Relaxed structures from a DFT study of S on As's site at the coherent twin boundary on (111) in InAs (F-43m)

They can include metastable forms and reference structures, such as a clean host or a free molecule. Learned potentials proposed many of the starting structures, and made any amorphous part.

A guest at one site (As119In120S, charge +1), relaxed in r2SCAN:
240
Lattice="12.9594 -7.4821 0 0 14.9643 0 0 0 35.287" pbc="T T T"
As 6.483 -3.743 2.631
As 10.807 -3.745 2.647
As -0.001 0 2.641
As 4.321 0 2.641
As 8.643 -0.001 2.631
As 2.16 3.742 2.641
As 6.473 3.737 2.647
As 10.797 3.739 2.631
As 0 7.486 2.631
As 4.321 7.485 2.631
As 8.637 7.481 2.631
As 2.16 11.232 2.647
In 2.161 -1.237 3.522
In 6.486 -1.25 3.502
In 10.803 -1.246 3.509
In 0.01 2.489 3.523
In 4.312 2.489 3.522
In 8.64 2.492 3.509
In 2.161 6.242 3.502
In 6.478 6.236 3.509
In 10.795 6.232 3.502
In -0.001 9.979 3.509
In 4.323 9.978 3.509
In 8.641 9.974 3.509
As 12.954 -4.985 6.191
As 6.49 -1.253 6.15
As 10.8 -1.245 6.158
As 4.326 2.497 6.191
As 8.642 2.493 6.158
As 2.161 6.246 6.151
As 6.481 6.237 6.158
As 10.791 6.23 6.151
As -0.001 9.975 6.158
As 4.322 9.975 6.158
As 8.638 9.975 6.158
As 2.161 13.711 6.191
In 4.339 -2.499 7.036
In 8.647 -2.498 7.044
In 2.161 1.248 7.014
In 6.494 1.234 7.036
In 10.801 1.247 7.046
In 0.006 5.006 7.037
In 4.316 5.006 7.036
In 8.634 4.985 7.044
In 12.943 4.984 7.036
In 2.161 8.737 7.044
In 6.481 8.729 7.046
In 10.787 8.716 7.036
As 4.331 -2.471 9.692
As 8.649 -2.499 9.7
S 2.16 1.247 9.705
As 6.465 1.227 9.692
As 10.8 1.247 9.702
As 0.025 4.985 9.692
As 4.295 4.985 9.692
As 8.632 4.983 9.7
As 12.949 5.012 9.692
As 2.16 8.739 9.7
As 6.48 8.729 9.702
As 10.815 8.709 9.692
In 8.649 -4.992 10.589
In 12.931 -4.971 10.593
In 6.497 -1.257 10.605
In 10.807 -1.253 10.59
In 4.35 2.511 10.593
In 8.631 2.49 10.59
In 6.473 6.229 10.59
In 10.783 6.226 10.605
In 2.16 6.254 10.605
In 0.002 9.986 10.59
In 4.319 9.985 10.59
In 2.16 13.681 10.593
As 6.489 -1.252 13.238
As 2.16 -1.221 13.222
As 10.807 -1.247 13.228
As 0.023 2.481 13.222
As 4.298 2.481 13.222
As 8.636 2.488 13.228
As 12.957 2.5 13.228
As 2.16 6.245 13.239
As 6.473 6.235 13.228
As 10.791 6.23 13.239
As 4.323 9.982 13.228
As 8.644 9.97 13.228
In 10.804 -3.744 14.101
In 4.334 -0.008 14.123
In 8.647 -0.003 14.121
In 6.475 3.738 14.101
In 10.794 3.735 14.121
In 2.16 3.756 14.123
In -0.001 7.49 14.121
In 4.321 7.49 14.121
In 8.632 7.479 14.121
In 12.946 7.474 14.123
In 2.16 11.228 14.101
In 6.486 11.218 14.121
As 10.808 -3.746 16.743
As 6.472 3.736 16.743
As 2.16 11.232 16.744
As 6.483 -3.743 16.759
As 0 0 16.758
As 4.32 0 16.758
As 8.643 -0.002 16.759
As 2.16 3.741 16.758
As 10.797 3.739 16.759
As 0 7.486 16.759
As 4.32 7.486 16.759
As 8.636 7.48 16.759
In 4.322 -2.496 17.64
In 8.646 -2.498 17.636
In 2.16 1.247 17.642
In 6.482 1.246 17.64
In 10.799 1.247 17.647
In -0.001 4.99 17.64
In 4.32 4.99 17.64
In 8.633 4.984 17.636
In 12.957 4.986 17.64
In 2.16 8.736 17.636
In 6.479 8.729 17.647
In 10.797 8.728 17.64
As 10.799 -6.235 20.281
As 4.32 -2.494 20.281
As 8.643 -2.496 20.278
As 2.16 1.247 20.282
As 6.479 1.247 20.28
As 10.799 1.247 20.286
As 0 4.988 20.281
As 4.32 4.988 20.281
As 8.636 4.986 20.278
As 2.16 8.733 20.278
As 6.479 8.729 20.286
As 0 12.47 20.281
In 8.64 -4.989 21.166
In 2.159 -1.248 21.164
In 6.481 -1.249 21.16
In 10.799 -1.248 21.166
In -0.001 2.494 21.164
In 4.319 2.494 21.164
In 8.638 2.494 21.165
In 2.159 6.237 21.161
In 6.479 6.234 21.166
In 10.797 6.233 21.16
In 0 9.976 21.166
In 4.319 9.976 21.166
As 8.639 -4.989 23.807
As 2.159 -1.247 23.806
As 6.48 -1.248 23.803
As 10.799 -1.248 23.807
As 0 2.493 23.806
As 4.319 2.493 23.806
As 8.639 2.493 23.807
As 2.159 6.235 23.803
As 6.479 6.234 23.807
As 10.798 6.234 23.803
As -0.001 9.976 23.807
As 4.319 9.976 23.807
In 6.479 -3.741 24.692
In 10.799 -3.742 24.693
In 4.32 -0.001 24.691
In 8.638 -0.001 24.692
In 2.159 3.741 24.691
In 6.478 3.74 24.693
In 10.798 3.741 24.692
In 0 7.481 24.692
In 4.318 7.481 24.692
In 8.639 7.481 24.692
In 12.957 7.481 24.691
In 2.159 11.223 24.693
As 6.48 -3.741 27.346
As 10.8 -3.742 27.346
As -0.001 -0.001 27.345
As 4.32 -0.001 27.345
As 8.639 -0.001 27.346
As 2.16 3.742 27.345
As 6.479 3.741 27.346
As 10.799 3.741 27.346
As 0 7.482 27.346
As 4.319 7.482 27.346
As 8.639 7.481 27.346
As 2.16 11.223 27.346
In 8.64 -4.988 28.224
In 2.16 -1.247 28.224
In 6.48 -1.247 28.226
In 10.8 -1.247 28.224
In 0.001 2.494 28.224
In 4.32 2.494 28.224
In 8.639 2.494 28.224
In 2.16 6.236 28.226
In 6.479 6.235 28.224
In 10.799 6.235 28.226
In 0 9.977 28.224
In 4.32 9.977 28.224
As 8.64 -4.989 30.87
As 2.16 -1.247 30.87
As 6.481 -1.248 30.873
As 10.8 -1.248 30.87
As 0 2.494 30.87
As 4.319 2.494 30.87
As 8.638 2.493 30.87
As 2.16 6.236 30.873
As 6.478 6.234 30.87
As 10.798 6.234 30.873
As 0 9.977 30.87
As 4.319 9.977 30.87
In 10.8 -6.235 31.748
In 4.32 -2.493 31.748
In 8.642 -2.495 31.749
In 2.16 1.247 31.747
In 6.479 1.247 31.748
In 10.8 1.247 31.744
In 0.001 4.987 31.748
In 4.319 4.987 31.748
In 8.637 4.987 31.749
In 2.16 8.732 31.749
In 6.48 8.729 31.744
In 0 12.471 31.748
As 10.8 -6.236 34.398
As 4.32 -2.493 34.398
As 8.645 -2.497 34.399
As 2.16 1.247 34.397
As 6.479 1.246 34.398
As 10.8 1.247 34.392
As 0.001 4.988 34.398
As 4.319 4.988 34.398
As 8.635 4.985 34.399
As 2.16 8.735 34.399
As 6.48 8.729 34.392
As 0 12.471 34.398
In 6.482 -3.742 35.268
In 10.805 -3.744 35.279
In 0.002 0.001 35.274
In 4.319 0.001 35.274
In 8.642 -0.001 35.268
In 2.16 3.74 35.274
In 6.475 3.738 35.279
In 10.798 3.74 35.268
In 0.001 7.484 35.268
In 4.32 7.484 35.268
In 8.639 7.481 35.268
In 2.16 11.229 35.279

A guest at one site (As119In120S, charge +1), relaxed in r2SCAN:
240
Lattice="12.9594 -7.4821 0 0 14.9643 0 0 0 35.287" pbc="T T T"
As 6.482 -3.742 2.633
As 10.798 -3.742 2.633
As 8.648 -0.004 2.627
As 10.803 3.74 2.633
As 0 7.485 2.633
As 4.32 7.491 2.627
As 8.64 7.485 2.633
As 12.952 7.478 2.627
As 2.158 11.222 2.633
As 4.32 -0.004 2.661
As 2.157 3.744 2.661
As 6.484 3.744 2.661
In 8.641 -4.988 3.518
In 12.949 -4.998 3.504
In 6.495 -1.252 3.504
In 10.806 -1.25 3.512
In 4.321 2.495 3.485
In 8.652 2.484 3.504
In 10.794 6.232 3.512
In 2.164 6.251 3.504
In 6.478 6.251 3.504
In 0.001 9.977 3.518
In 4.321 9.984 3.512
In 2.146 13.713 3.504
As 6.487 6.214 6.15
As 8.641 -4.988 6.164
As 2.182 -1.241 6.15
As 6.459 -1.242 6.15
As 10.793 -1.243 6.157
As 0.016 2.511 6.15
S 4.321 2.495 6.167
As 8.625 2.511 6.15
As 2.154 6.214 6.15
As 10.807 6.24 6.157
As 0.001 9.977 6.164
As 4.321 9.969 6.157
In 10.81 -6.233 7.056
In 8.635 -2.486 7.056
In 12.946 -2.485 7.064
In 2.132 1.231 7.065
In 6.51 1.23 7.064
In 10.791 1.249 7.056
In 4.321 5.023 7.064
In 8.655 4.997 7.064
In 2.164 8.722 7.056
In 6.477 8.721 7.056
In 0.007 12.479 7.056
In 4.321 12.454 7.064
As 10.802 -6.234 9.704
As 8.638 -2.492 9.704
As 12.954 -2.49 9.708
As 10.797 1.248 9.703
As 2.175 1.256 9.701
As 6.465 1.256 9.701
As 4.32 4.971 9.701
As 8.646 4.992 9.708
As 2.16 8.727 9.704
As 6.48 8.727 9.703
As 0.003 12.472 9.704
As 4.32 12.463 9.708
In 8.64 -4.988 10.589
In 12.957 -4.983 10.586
In 6.477 -1.252 10.586
In 10.793 -1.243 10.595
In 4.32 2.494 10.618
In 8.642 2.499 10.586
In 2.154 6.235 10.586
In 6.485 6.235 10.586
In 10.806 6.239 10.595
In 0 9.976 10.589
In 4.32 9.968 10.595
In 2.163 13.713 10.586
As 8.64 -4.988 13.227
As 2.16 -1.243 13.225
As 6.481 -1.243 13.225
As 10.801 -1.247 13.232
As 0.004 2.492 13.225
As 4.32 2.494 13.246
As 8.637 2.492 13.225
As 2.164 6.234 13.225
As 6.476 6.234 13.225
As 10.799 6.235 13.232
As 0 9.977 13.227
As 4.32 9.977 13.232
In 6.481 -3.739 14.111
In 10.801 -3.743 14.111
In -0.001 0 14.116
In 4.32 -0.006 14.118
In 8.641 0 14.116
In 2.155 3.744 14.118
In 6.485 3.744 14.118
In 10.798 3.739 14.111
In 0.003 7.482 14.111
In 4.32 7.483 14.116
In 8.637 7.482 14.111
In 2.159 11.225 14.111
As 6.48 -3.739 16.753
As 10.801 -3.742 16.753
As 0 0 16.756
As 4.32 0 16.757
As 8.64 0 16.756
As 2.159 3.741 16.757
As 6.48 3.742 16.757
As 10.798 3.74 16.753
As 0.001 7.482 16.753
As 4.32 7.482 16.756
As 8.638 7.482 16.753
As 2.16 11.225 16.753
In 10.798 -6.235 17.637
In 4.32 -2.495 17.639
In 8.64 -2.495 17.637
In 2.159 1.247 17.639
In 6.48 1.247 17.639
In 10.801 1.247 17.637
In -0.001 4.989 17.639
In 4.32 4.989 17.639
In 8.64 4.989 17.639
In 2.159 8.73 17.637
In 6.48 8.73 17.637
In -0.001 12.469 17.637
As 10.799 -6.235 20.28
As 4.319 -2.494 20.282
As 8.64 -2.494 20.28
As 2.16 1.247 20.281
As 6.479 1.247 20.281
As 10.8 1.247 20.28
As -0.001 4.988 20.282
As 4.319 4.988 20.281
As 8.64 4.988 20.282
As 2.159 8.73 20.28
As 6.48 8.73 20.28
As -0.001 12.47 20.28
In 8.639 -4.988 21.162
In 2.159 -1.248 21.161
In 6.48 -1.248 21.161
In 10.798 -1.247 21.162
In -0.001 2.493 21.161
In 4.319 2.494 21.162
In 8.639 2.493 21.161
In 2.159 6.235 21.161
In 6.479 6.235 21.161
In 10.799 6.235 21.162
In -0.001 9.976 21.162
In 4.319 9.975 21.162
As 8.639 -4.988 23.805
As 2.159 -1.247 23.805
As 6.48 -1.247 23.805
As 10.799 -1.247 23.805
As -0.001 2.493 23.805
As 4.319 2.494 23.806
As 8.639 2.493 23.805
As 2.16 6.235 23.805
As 6.479 6.235 23.805
As 10.799 6.235 23.805
As -0.001 9.976 23.805
As 4.319 9.976 23.805
In 6.478 -3.741 24.689
In 10.799 -3.742 24.689
In 4.319 -0.001 24.689
In 8.639 -0.001 24.692
In 2.159 3.741 24.689
In 6.479 3.741 24.689
In 10.798 3.741 24.689
In -0.001 7.481 24.689
In 4.319 7.482 24.692
In 8.638 7.481 24.689
In 12.958 7.481 24.692
In 2.159 11.223 24.689
As 6.479 -3.74 27.345
As 10.8 -3.741 27.345
As 4.32 0 27.345
As 8.641 -0.001 27.348
As 2.16 3.741 27.345
As 6.48 3.741 27.345
As 10.799 3.741 27.345
As 0.001 7.482 27.345
As 4.32 7.484 27.348
As 8.639 7.482 27.345
As 12.958 7.481 27.348
As 2.16 11.224 27.345
In 8.64 -4.988 28.219
In 2.16 -1.246 28.223
In 6.48 -1.246 28.223
In 10.802 -1.248 28.224
In 0.001 2.494 28.223
In 4.32 2.494 28.221
In 8.639 2.494 28.223
In 2.16 6.235 28.223
In 6.48 6.235 28.223
In 10.797 6.234 28.224
In 0 9.976 28.219
In 4.32 9.979 28.224
As 8.639 -4.988 30.867
As 2.159 -1.246 30.871
As 6.48 -1.246 30.871
As 10.804 -1.25 30.873
As 0 2.493 30.871
As 4.32 2.494 30.869
As 8.639 2.493 30.871
As 2.16 6.235 30.871
As 6.479 6.235 30.871
As 10.794 6.232 30.873
As 0 9.976 30.867
As 4.32 9.982 30.873
In 8.641 -2.494 31.742
In 2.161 1.248 31.745
In 6.479 1.248 31.745
In 10.801 1.246 31.742
In 4.32 4.987 31.745
In 12.958 4.988 31.742
In 2.16 8.731 31.742
In 6.48 8.731 31.742
In 10.798 8.728 31.742
In 4.32 -2.488 31.753
In 0.005 4.985 31.753
In 8.635 4.985 31.753
As 4.32 -2.485 34.407
As 8.642 -2.496 34.392
As 2.159 1.247 34.399
As 6.481 1.247 34.399
As 10.802 1.246 34.392
As 0.008 4.984 34.407
As 4.32 4.99 34.399
As 8.632 4.984 34.407
As 12.957 4.987 34.392
As 2.16 8.732 34.392
As 6.48 8.732 34.392
As 10.797 8.728 34.392
In 6.482 -3.739 35.269
In 10.801 -3.743 35.269
In 4.32 0.012 35.28
In 8.645 -0.002 35.264
In 2.17 3.736 35.28
In 6.47 3.736 35.28
In 10.799 3.739 35.269
In 0.003 7.483 35.269
In 4.32 7.488 35.264
In 8.637 7.483 35.269
In 12.956 7.48 35.264
In 2.159 11.226 35.269

A guest at one site (As119In120S, charge +1), relaxed in r2SCAN:
240
Lattice="12.9594 -7.4821 0 0 14.9643 0 0 0 35.287" pbc="T T T"
As 6.481 -3.738 2.638
As 10.802 -3.743 2.637
As 0 0 2.635
As 4.32 -0.001 2.636
As 8.64 0 2.635
As 2.16 3.741 2.636
As 6.481 3.742 2.636
As 10.798 3.739 2.638
As 0.003 7.481 2.637
As 4.32 7.482 2.635
As 8.638 7.481 2.638
As 2.16 11.226 2.638
In 8.641 -4.988 3.509
In 2.16 -1.244 3.515
In 6.481 -1.244 3.515
In 10.801 -1.247 3.508
In 0.003 2.492 3.515
In 4.321 2.494 3.505
In 8.638 2.492 3.515
In 2.164 6.235 3.514
In 6.478 6.235 3.515
In 10.8 6.235 3.509
In 0.001 9.976 3.509
In 4.321 9.977 3.509
As 8.64 -4.988 6.159
As 2.16 -1.242 6.167
As 6.48 -1.242 6.167
As 10.799 -1.246 6.157
As 0.004 2.492 6.167
As 4.32 2.494 6.159
As 8.636 2.492 6.167
As 2.164 6.233 6.167
As 6.476 6.233 6.167
As 10.801 6.236 6.158
As 0 9.976 6.158
As 4.32 9.975 6.158
In 10.8 -6.235 7.039
In 4.32 -2.496 7.035
In 8.641 -2.494 7.039
In 10.801 1.247 7.039
In -0.001 4.99 7.035
In 8.642 4.989 7.035
In 2.161 8.73 7.038
In 6.481 8.73 7.039
In 0 12.47 7.038
In 2.168 1.252 7.05
In 6.473 1.252 7.051
In 4.32 4.98 7.05
As 10.798 -6.235 9.698
As 8.641 -2.496 9.698
As 12.952 -2.49 9.694
As 2.156 1.244 9.727
As 6.483 1.244 9.727
As 10.801 1.246 9.698
As 4.32 4.992 9.727
As 8.647 4.992 9.695
As 12.958 4.986 9.698
As 2.159 8.731 9.698
As 6.48 8.731 9.699
As 4.32 12.461 9.695
In 4.319 2.493 10.548
In 8.639 -4.989 10.581
In 12.947 -4.978 10.57
In 6.477 -1.263 10.57
In 10.794 -1.245 10.579
In 8.651 2.504 10.57
In 2.145 6.24 10.57
In 6.494 6.24 10.57
In 10.805 6.238 10.58
In -0.001 9.976 10.581
In 4.319 9.969 10.58
In 2.162 13.701 10.57
As 8.641 -4.989 13.227
As 10.807 -1.251 13.225
As 2.154 -1.226 13.216
As 6.487 -1.227 13.216
As 0.015 2.477 13.216
S 4.321 2.494 13.228
As 8.626 2.477 13.216
As 2.181 6.23 13.216
As 6.459 6.23 13.216
As 10.793 6.231 13.225
As 0 9.976 13.226
As 4.32 9.983 13.225
In 6.478 -3.734 14.116
In 10.808 -3.744 14.115
In 4.32 -0.034 14.122
In 8.653 -0.009 14.125
In 10.792 3.738 14.116
In 2.131 3.757 14.122
In 6.511 3.758 14.123
In 0.006 7.476 14.115
In 4.32 7.497 14.125
In 8.634 7.476 14.116
In 12.946 7.474 14.125
In 2.162 11.231 14.116
As 6.483 -3.736 16.755
As 10.803 -3.747 16.754
As 4.32 0.025 16.751
As 8.648 -0.005 16.761
As 2.183 3.727 16.751
As 6.458 3.727 16.752
As 10.797 3.735 16.754
As 0.007 7.481 16.754
As 4.32 7.49 16.761
As 8.634 7.481 16.755
As 12.953 7.477 16.762
As 2.158 11.228 16.754
In 4.32 -2.491 17.628
In 8.645 -2.499 17.646
In 10.806 1.244 17.646
In 0.004 4.985 17.628
In 8.636 4.985 17.628
In 12.955 4.983 17.646
In 2.159 8.735 17.646
In 6.481 8.735 17.646
In 10.794 8.726 17.646
In 2.146 1.238 17.652
In 6.494 1.238 17.652
In 4.32 5.003 17.651
As 4.32 -2.486 20.271
As 8.642 -2.496 20.284
As 2.16 1.246 20.287
As 6.48 1.246 20.287
As 10.803 1.245 20.284
As 0.008 4.983 20.27
As 4.32 4.988 20.286
As 8.633 4.983 20.27
As 12.957 4.986 20.284
As 2.16 8.732 20.284
As 6.48 8.732 20.284
As 10.797 8.727 20.284
In 8.639 -4.989 21.171
In 12.956 -4.989 21.167
In 10.805 -1.251 21.161
In 6.481 -1.25 21.167
In 4.32 2.493 21.17
In 8.643 2.493 21.167
In 2.159 6.237 21.167
In 6.481 6.237 21.167
In 10.793 6.231 21.162
In 0 9.975 21.171
In 4.32 9.983 21.162
In 2.158 13.714 21.167
As 8.639 -4.989 23.809
As 2.16 -1.248 23.806
As 6.479 -1.248 23.806
As 10.802 -1.249 23.802
As -0.001 2.494 23.806
As 4.32 2.494 23.808
As 8.64 2.494 23.806
As 2.159 6.235 23.806
As 6.48 6.235 23.806
As 10.797 6.233 23.802
As 0 9.976 23.809
As 4.32 9.979 23.802
In 6.479 -3.742 24.696
In 10.799 -3.741 24.696
In 4.319 -0.001 24.696
In 8.641 -0.002 24.691
In 2.159 3.741 24.695
In 6.48 3.74 24.695
In 10.799 3.741 24.696
In -0.001 7.481 24.696
In 4.319 7.484 24.691
In 8.639 7.481 24.696
In 12.957 7.48 24.692
In 2.16 11.222 24.696
As 6.48 -3.741 27.347
As 10.8 -3.741 27.347
As -0.001 -0.001 27.344
As 4.32 -0.001 27.347
As 8.641 -0.001 27.343
As 2.16 3.741 27.346
As 6.48 3.741 27.346
As 10.8 3.741 27.347
As 0 7.482 27.347
As 4.32 7.483 27.343
As 8.64 7.482 27.347
As 2.16 11.223 27.347
In 8.64 -4.988 28.227
In 2.16 -1.247 28.227
In 6.481 -1.247 28.226
In 10.8 -1.247 28.227
In 0 2.493 28.226
In 4.32 2.494 28.226
In 8.64 2.493 28.226
In 2.161 6.236 28.226
In 6.48 6.236 28.226
In 10.8 6.235 28.227
In 0.001 9.976 28.227
In 4.32 9.976 28.227
As 8.64 -4.988 30.871
As 2.159 -1.247 30.871
As 6.48 -1.247 30.871
As 10.799 -1.247 30.871
As 0 2.493 30.87
As 4.32 2.494 30.87
As 8.64 2.493 30.87
As 2.16 6.235 30.87
As 6.479 6.235 30.87
As 10.8 6.235 30.871
As 0 9.976 30.871
As 4.32 9.976 30.871
In 4.32 -2.494 31.749
In 2.16 1.247 31.749
In 6.48 1.247 31.749
In 0.001 4.988 31.749
In 4.32 4.988 31.749
In 8.64 4.988 31.749
In 10.8 -6.235 31.75
In 8.64 -2.494 31.75
In 10.8 1.247 31.75
In 2.16 8.729 31.75
In 6.48 8.729 31.75
In 0 12.47 31.75
As 10.799 -6.236 34.398
As 4.32 -2.494 34.396
As 8.641 -2.495 34.398
As 2.161 1.247 34.396
As 6.48 1.247 34.396
As 10.801 1.246 34.397
As 0 4.988 34.396
As 4.32 4.988 34.396
As 8.64 4.988 34.396
As 2.16 8.73 34.398
As 6.48 8.73 34.398
As 0 12.47 34.398
In 6.481 -3.74 35.275
In 10.801 -3.742 35.275
In 0.001 0 35.273
In 4.321 0 35.273
In 8.64 0 35.273
In 2.16 3.741 35.273
In 6.481 3.741 35.273
In 10.799 3.74 35.275
In 0.002 7.482 35.275
In 4.321 7.482 35.273
In 8.639 7.482 35.275
In 2.161 11.224 35.275

A guest at one site (As119In120S, charge +1), relaxed in r2SCAN:
240
Lattice="12.9594 -7.4821 0 0 14.9643 0 0 0 35.287" pbc="T T T"
As 10.794 -3.761 2.625
As 6.474 -3.737 2.634
S 0.001 0.001 2.64
As 4.305 0.016 2.625
As 8.64 0.001 2.637
As 2.167 3.72 2.625
As 6.487 3.745 2.634
As 10.821 3.747 2.625
As 0.001 7.475 2.634
As 4.321 7.482 2.637
As 8.656 7.498 2.625
As 2.14 11.228 2.625
In 8.627 -4.98 3.533
In 2.19 -1.264 3.533
In 10.802 -1.254 3.525
In 6.473 -1.244 3.525
In 0.001 2.529 3.533
In 4.334 2.502 3.533
In 8.647 2.501 3.525
In 2.159 6.227 3.525
In 6.489 6.238 3.525
In 10.771 6.219 3.533
In 0.001 9.961 3.533
In 4.315 9.982 3.525
As 8.634 -4.983 6.168
As 10.797 -1.252 6.163
As 2.138 -1.234 6.16
As 6.477 -1.241 6.162
As 0.001 2.468 6.16
As 4.328 2.499 6.168
As 8.647 2.495 6.163
As 2.164 6.23 6.163
As 6.484 6.241 6.163
As 10.823 6.249 6.16
As 0.001 9.969 6.168
As 4.314 9.977 6.163
In 4.317 -2.491 7.042
In 0.001 4.984 7.042
In 8.645 4.991 7.042
In 10.786 -6.226 7.066
In 8.635 -2.49 7.059
In 10.801 1.241 7.059
In 2.176 1.256 7.066
In 6.487 1.251 7.059
In 4.327 4.992 7.059
In 2.161 8.723 7.059
In 6.476 8.733 7.059
In 0.001 12.454 7.066
As 10.799 -6.234 9.71
As 4.315 -2.49 9.692
As 8.637 -2.493 9.706
As 2.161 1.248 9.709
As 6.482 1.249 9.706
As 10.801 1.244 9.706
As 0.001 4.982 9.692
As 4.323 4.989 9.706
As 8.646 4.992 9.692
As 2.16 8.727 9.706
As 6.478 8.731 9.706
As 0.001 12.469 9.71
In 8.636 -4.986 10.591
In 10.801 -1.251 10.586
In 2.161 -1.247 10.592
In 6.476 -1.246 10.586
In 0 2.495 10.592
In 4.323 2.496 10.591
In 8.643 2.497 10.586
In 2.159 6.231 10.586
In 6.484 6.236 10.586
In 10.799 6.235 10.592
In 0 9.972 10.591
In 4.317 9.98 10.586
As 8.64 -4.988 13.23
As 2.161 -1.247 13.231
As 6.479 -1.247 13.226
As 10.802 -1.248 13.226
As 0.001 2.495 13.231
As 4.321 2.495 13.23
As 8.641 2.496 13.226
As 2.159 6.234 13.226
As 6.482 6.235 13.226
As 10.8 6.235 13.231
As 0.001 9.976 13.23
As 4.32 9.978 13.226
In 6.479 -3.741 14.112
In 10.799 -3.74 14.113
In 0 0 14.112
In 4.321 0 14.113
In 8.64 0 14.106
In 2.161 3.742 14.113
In 6.481 3.742 14.112
In 10.8 3.74 14.113
In 0 7.482 14.112
In 4.32 7.482 14.106
In 8.639 7.483 14.113
In 2.16 11.223 14.113
As 8.64 0 16.75
As 4.32 7.482 16.75
As 6.48 -3.741 16.754
As 10.8 -3.741 16.755
As 0 0 16.755
As 4.32 0 16.755
As 2.16 3.741 16.755
As 6.48 3.741 16.754
As 10.8 3.741 16.755
As 0 7.482 16.754
As 8.64 7.482 16.755
As 2.16 11.223 16.755
In 10.799 -6.235 17.636
In 4.32 -2.494 17.636
In 8.639 -2.493 17.635
In 2.16 1.247 17.636
In 6.481 1.247 17.635
In 10.799 1.246 17.635
In 0 4.988 17.636
In 4.32 4.989 17.635
In 8.64 4.988 17.636
In 2.161 8.728 17.635
In 6.479 8.729 17.635
In 0 12.47 17.636
As 10.8 -6.235 20.28
As 4.32 -2.494 20.28
As 8.639 -2.493 20.28
As 2.16 1.247 20.28
As 6.48 1.247 20.28
As 10.799 1.247 20.28
As 0 4.988 20.28
As 4.32 4.989 20.28
As 8.64 4.988 20.28
As 2.16 8.729 20.28
As 6.479 8.729 20.28
As 0 12.47 20.28
In 8.639 -4.988 21.158
In 2.16 -1.247 21.159
In 6.479 -1.247 21.16
In 10.799 -1.247 21.16
In 0 2.494 21.159
In 4.32 2.494 21.158
In 8.639 2.494 21.16
In 2.159 6.235 21.16
In 6.48 6.235 21.16
In 10.799 6.235 21.159
In 0 9.976 21.158
In 4.319 9.976 21.16
As 8.64 -4.989 23.804
As 2.16 -1.247 23.805
As 6.479 -1.248 23.806
As 10.8 -1.247 23.806
As 0 2.494 23.805
As 4.319 2.494 23.804
As 8.639 2.495 23.806
As 2.159 6.235 23.806
As 6.48 6.234 23.806
As 10.799 6.235 23.805
As 0 9.977 23.804
As 4.32 9.977 23.806
In 6.481 -3.743 24.689
In 10.799 -3.742 24.688
In -0.001 0 24.686
In 4.319 0 24.688
In 8.639 0 24.685
In 2.159 3.74 24.688
In 6.477 3.74 24.689
In 10.799 3.741 24.688
In -0.001 7.484 24.689
In 4.319 7.482 24.685
In 8.639 7.482 24.688
In 2.159 11.223 24.688
As 6.485 -3.744 27.348
As 10.8 -3.741 27.347
As 0 0 27.345
As 4.32 -0.001 27.347
As 8.64 0 27.342
As 2.159 3.741 27.347
As 6.475 3.738 27.348
As 10.799 3.742 27.347
As 0 7.488 27.348
As 4.32 7.482 27.342
As 8.64 7.482 27.347
As 2.161 11.224 27.347
In 8.645 -4.991 28.227
In 2.16 -1.246 28.22
In 6.482 -1.248 28.217
In 10.8 -1.245 28.217
In 0.001 2.493 28.22
In 4.316 2.492 28.227
In 8.639 2.494 28.217
In 2.16 6.237 28.217
In 6.479 6.234 28.217
In 10.801 6.236 28.22
In 0.001 9.982 28.227
In 4.322 9.976 28.217
As 8.647 -4.992 30.88
As 2.161 -1.248 30.873
As 6.483 -1.248 30.866
As 10.799 -1.244 30.866
As 0 2.496 30.873
As 4.312 2.49 30.88
As 8.637 2.492 30.866
As 2.16 6.238 30.866
As 6.477 6.234 30.866
As 10.798 6.234 30.873
As 0 9.985 30.88
As 4.322 9.975 30.866
In 4.325 -2.496 31.738
In 8.643 -2.493 31.743
In 6.479 1.245 31.742
In 10.798 1.249 31.742
In 0.001 4.994 31.738
In 4.318 4.989 31.742
In 8.636 4.986 31.738
In 2.162 8.731 31.743
In 6.481 8.727 31.742
In 10.81 -6.24 31.754
In 2.151 1.242 31.753
In 0.001 12.482 31.754
As 10.796 -6.233 34.421
As 4.328 -2.498 34.388
As 8.639 -2.492 34.393
As 2.164 1.249 34.421
As 6.482 1.247 34.393
As 10.798 1.246 34.393
As 0.001 4.997 34.388
As 4.321 4.991 34.393
As 8.632 4.984 34.388
As 2.162 8.728 34.393
As 6.478 8.729 34.393
As 0.001 12.466 34.421
In 0.001 0.001 35.245
In 6.486 -3.744 35.274
In 10.803 -3.725 35.265
In 4.332 -0.01 35.265
In 8.641 0.001 35.277
In 6.475 3.738 35.274
In 10.786 3.737 35.265
In 2.158 3.757 35.265
In 0.001 7.489 35.275
In 4.321 7.483 35.277
In 8.629 7.472 35.265
In 2.175 11.219 35.265
